Relaxed surfaces of TiMn2O5 (Cmc21)

Miller indices refer to the conventional cell with roughly a = 3.7 Å, b = 9.8 Å, c = 10.0 Å. A slab's termination, or an adsorbate's site, needn't be the most stable one. Unless it was free, the lattice is the bulk crystal's, which may come from another functional.

A (010) slab (8 Mn, 20 O and 4 Ti atoms), relaxed in r2SCAN with the first 12 atoms held:
32
Lattice="3.6834 0 0 0 10.0067 0 0 0 23.8124" pbc="T T F"
Ti 1.842 2.53 10.164
O 0 9.145 10.284
Mn 1.842 5.72 10.398
Mn 1.842 9.437 10.651
O 1.842 4.039 11.284
O 1.842 1.444 11.542
O 1.842 6.447 12.27
O 1.842 9.042 12.528
Mn 1.842 4.434 13.161
Mn 1.842 0.717 13.414
O 0 4.142 13.528
Ti 1.842 7.533 13.648
O 0 5.932 7.451
O 0 8.907 7.65
Mn 0 4.311 8.332
O 1.842 4.01 8.543
Mn 0 0.46 8.568
Ti 0 7.334 8.568
O 1.842 0.58 8.983
O 1.842 7.328 9.305
O 0 2.409 9.389
O 0 5.677 10.002
O 0 0.675 13.81
O 0 7.412 14.424
O 1.842 2.324 14.508
O 1.842 5.584 14.829
Ti 0 2.33 15.245
Mn 0 5.464 15.244
O 1.842 9.015 15.268
Mn 0 9.315 15.481
O 0 3.904 16.162
O 0 0.929 16.362

A (010) slab (8 Mn, 20 O and 4 Ti atoms), relaxed in r2SCAN with the first 16 atoms held:
32
Lattice="3.6834 0 0 0 10.0067 0 0 0 23.8124" pbc="T T F"
O 0 5.932 6.201
O 0 8.907 6.4
Mn 0 4.311 7.082
Mn 0 0.46 7.318
O 1.842 4.01 7.293
Ti 0 7.334 7.318
O 1.842 0.58 7.733
O 0 2.409 8.139
O 1.842 7.328 8.055
O 0 5.677 8.752
Ti 1.842 2.53 8.914
O 0 9.145 9.034
Mn 1.842 5.72 9.148
Mn 1.842 9.437 9.401
O 1.842 4.039 10.034
O 1.842 1.444 10.292
O 1.842 6.408 11.108
O 1.842 9.02 11.285
Mn 1.842 4.378 11.915
Mn 1.842 0.759 12.163
O 0 4.187 12.244
Ti 1.842 7.541 12.433
O 0 0.716 12.555
O 1.842 2.38 13.238
O 0 7.441 13.22
O 1.842 5.595 13.615
Ti 0 2.359 13.996
Mn 0 5.487 13.999
O 1.842 9.065 14.022
Mn 0 9.344 14.237
O 0 3.918 14.913
O 0 0.964 15.113

A (010) slab with OH added as an adsorbate (1 H, 16 Mn, 41 O and 8 Ti atoms, net moment 1 μB), relaxed in r2SCAN with the first 32 atoms held:
66
Lattice="7.3667 0 0 0 10.0067 0 0 0 23.8124" pbc="T T F"
O 0 5.932 6.201
O 3.683 5.932 6.201
O 0 8.907 6.4
O 3.683 8.907 6.4
Mn 0 4.311 7.082
Mn 3.683 4.311 7.082
Mn 0 0.46 7.318
Mn 3.683 0.46 7.318
O 1.842 4.01 7.293
O 5.525 4.01 7.293
Ti 0 7.334 7.318
Ti 3.683 7.334 7.318
O 1.842 0.58 7.733
O 5.525 0.58 7.733
O 0 2.409 8.139
O 3.683 2.409 8.139
O 1.842 7.328 8.055
O 5.525 7.328 8.055
O 0 5.677 8.752
O 3.683 5.677 8.752
Ti 1.842 2.53 8.914
Ti 5.525 2.53 8.914
O 0 9.145 9.034
O 3.683 9.145 9.034
Mn 1.842 5.72 9.148
Mn 5.525 5.72 9.148
Mn 1.842 9.437 9.401
Mn 5.525 9.437 9.401
O 1.842 4.039 10.034
O 5.525 4.039 10.034
O 1.842 1.444 10.292
O 5.525 1.444 10.292
O 1.909 6.412 11.088
O 5.458 6.412 11.088
O 1.854 9.02 11.274
O 5.513 9.021 11.274
Mn 1.86 4.432 11.911
Mn 5.507 4.432 11.911
Mn 1.842 0.743 12.167
Mn 5.525 0.743 12.167
O 3.684 4.143 12.246
O 0 4.38 12.307
Ti 1.846 7.544 12.418
Ti 5.521 7.545 12.418
O 0 0.708 12.567
O 3.684 0.709 12.555
O 0 7.452 13.076
O 3.684 7.415 13.246
O 1.824 2.338 13.261
O 5.544 2.338 13.262
O 1.845 5.552 13.588
O 5.522 5.551 13.587
Ti 0.001 2.223 14.023
Ti 3.684 2.327 13.993
Mn 0 5.419 14.014
Mn 3.684 5.47 14.024
O 1.845 9.032 14
O 5.522 9.034 13.999
Mn 3.684 9.302 14.243
Mn 0 9.211 14.274
O 0 3.867 14.87
O 3.684 3.894 14.912
O 0.001 0.857 15.15
O 3.683 0.932 15.109
O 7.364 6.466 15.492
H 0.008 5.918 16.286

A (010) slab (16 Mn, 40 O and 8 Ti atoms), relaxed in r2SCAN with the first 32 atoms held:
64
Lattice="7.3667 0 0 0 10.0067 0 0 0 23.8124" pbc="T T F"
O 0 5.932 6.201
O 3.683 5.932 6.201
O 0 8.907 6.4
O 3.683 8.907 6.4
Mn 0 4.311 7.082
Mn 3.683 4.311 7.082
Mn 0 0.46 7.318
Mn 3.683 0.46 7.318
O 1.842 4.01 7.293
O 5.525 4.01 7.293
Ti 0 7.334 7.318
Ti 3.683 7.334 7.318
O 1.842 0.58 7.733
O 5.525 0.58 7.733
O 0 2.409 8.139
O 3.683 2.409 8.139
O 1.842 7.328 8.055
O 5.525 7.328 8.055
O 0 5.677 8.752
O 3.683 5.677 8.752
Ti 1.842 2.53 8.914
Ti 5.525 2.53 8.914
O 0 9.145 9.034
O 3.683 9.145 9.034
Mn 1.842 5.72 9.148
Mn 5.525 5.72 9.148
Mn 1.842 9.437 9.401
Mn 5.525 9.437 9.401
O 1.842 4.039 10.034
O 5.525 4.039 10.034
O 1.842 1.444 10.292
O 5.525 1.444 10.292
O 1.847 6.409 11.108
O 5.521 6.409 11.108
O 1.842 9.02 11.284
O 5.526 9.021 11.285
Mn 1.842 4.377 11.915
Mn 5.525 4.377 11.915
Mn 1.842 0.759 12.164
Mn 5.525 0.759 12.163
O 0.001 4.198 12.241
O 3.684 4.185 12.247
Ti 1.843 7.54 12.434
Ti 5.525 7.54 12.434
O 0 0.715 12.556
O 3.684 0.716 12.555
O 1.841 2.381 13.237
O 5.527 2.381 13.237
O 0.001 7.442 13.218
O 3.684 7.443 13.222
O 1.842 5.597 13.616
O 5.526 5.596 13.616
Ti 0 2.358 13.999
Ti 3.684 2.362 13.997
Mn 0.001 5.49 14.002
Mn 3.684 5.488 14.002
O 1.842 9.066 14.023
O 5.526 9.065 14.023
Mn 0.001 9.344 14.238
Mn 3.684 9.345 14.238
O 0 3.919 14.911
O 3.684 3.919 14.915
O 0 0.963 15.117
O 3.684 0.965 15.113

A (010) slab (16 Mn, 40 O and 8 Ti atoms), relaxed in HSE06+D4 with the first 32 atoms held:
64
Lattice="7.3667 0 0 0 10.0067 0 0 0 23.8124" pbc="T T F"
O 0 5.932 6.201
O 3.683 5.932 6.201
O 0 8.907 6.4
O 3.683 8.907 6.4
Mn 0 4.311 7.082
Mn 3.683 4.311 7.082
Mn 0 0.46 7.318
Mn 3.683 0.46 7.318
O 1.842 4.01 7.293
O 5.525 4.01 7.293
Ti 0 7.334 7.318
Ti 3.683 7.334 7.318
O 1.842 0.58 7.733
O 5.525 0.58 7.733
O 0 2.409 8.139
O 3.683 2.409 8.139
O 1.842 7.328 8.055
O 5.525 7.328 8.055
O 0 5.677 8.752
O 3.683 5.677 8.752
Ti 1.842 2.53 8.914
Ti 5.525 2.53 8.914
O 0 9.145 9.034
O 3.683 9.145 9.034
Mn 1.842 5.72 9.148
Mn 5.525 5.72 9.148
Mn 1.842 9.437 9.401
Mn 5.525 9.437 9.401
O 1.842 4.039 10.034
O 5.525 4.039 10.034
O 1.842 1.444 10.292
O 5.525 1.444 10.292
O 1.842 6.427 11.095
O 5.525 6.427 11.095
O 1.842 9.015 11.277
O 5.525 9.015 11.277
Mn 1.842 4.372 11.9
Mn 5.525 4.372 11.9
Mn 1.842 0.745 12.161
Mn 5.525 0.745 12.161
O 0 4.195 12.199
O 3.683 4.195 12.199
Ti 1.842 7.537 12.409
Ti 5.525 7.537 12.409
O 0 0.726 12.525
O 3.683 0.726 12.525
O 1.842 2.352 13.228
O 5.525 2.352 13.228
O 0 7.436 13.187
O 3.683 7.436 13.187
O 1.842 5.584 13.586
O 5.525 5.584 13.586
Ti 0 2.329 13.97
Ti 3.683 2.329 13.97
Mn 0 5.462 13.952
Mn 3.683 5.462 13.952
O 1.842 9.051 13.991
O 5.525 9.051 13.991
Mn 0 9.322 14.197
Mn 3.683 9.322 14.197
O 0 3.893 14.857
O 3.683 3.893 14.857
O 0 0.942 15.072
O 3.683 0.942 15.072

A (010) slab with OH added as an adsorbate (1 H, 16 Mn, 41 O and 8 Ti atoms, net moment 1 μB), relaxed in HSE06+D4 with the first 32 atoms held:
66
Lattice="7.3667 0 0 0 10.0067 0 0 0 23.8124" pbc="T T F"
O 0 5.932 6.201
O 3.683 5.932 6.201
O 0 8.907 6.4
O 3.683 8.907 6.4
Mn 0 4.311 7.082
Mn 3.683 4.311 7.082
Mn 0 0.46 7.318
Mn 3.683 0.46 7.318
O 1.842 4.01 7.293
O 5.525 4.01 7.293
Ti 0 7.334 7.318
Ti 3.683 7.334 7.318
O 1.842 0.58 7.733
O 5.525 0.58 7.733
O 0 2.409 8.139
O 3.683 2.409 8.139
O 1.842 7.328 8.055
O 5.525 7.328 8.055
O 0 5.677 8.752
O 3.683 5.677 8.752
Ti 1.842 2.53 8.914
Ti 5.525 2.53 8.914
O 0 9.145 9.034
O 3.683 9.145 9.034
Mn 1.842 5.72 9.148
Mn 5.525 5.72 9.148
Mn 1.842 9.437 9.401
Mn 5.525 9.437 9.401
O 1.842 4.039 10.034
O 5.525 4.039 10.034
O 1.842 1.444 10.292
O 5.525 1.444 10.292
O 1.91 6.427 11.078
O 5.462 6.427 11.076
O 1.861 9.014 11.266
O 5.508 9.014 11.265
Mn 1.863 4.428 11.896
Mn 5.507 4.429 11.895
Mn 1.847 0.725 12.165
Mn 5.525 0.725 12.165
O 3.686 4.152 12.206
O 0.003 4.39 12.27
Ti 1.847 7.541 12.392
Ti 5.524 7.542 12.391
O 0.002 0.718 12.538
O 3.685 0.715 12.532
O 0.001 7.475 13.03
O 3.687 7.4 13.217
O 1.828 2.296 13.265
O 5.545 2.295 13.265
O 1.84 5.527 13.561
O 5.531 5.525 13.559
Ti 0.003 2.167 14.001
Ti 3.686 2.281 13.977
Mn 0.001 5.366 13.974
Mn 3.686 5.433 13.979
O 1.849 9.008 13.97
O 5.525 9.011 13.967
Mn 0.003 9.17 14.23
Mn 3.686 9.265 14.21
O 0.002 3.828 14.817
O 3.686 3.859 14.86
O 0.004 0.816 15.114
O 3.685 0.895 15.079
O 7.363 6.418 15.438
H 7.364 5.877 16.232
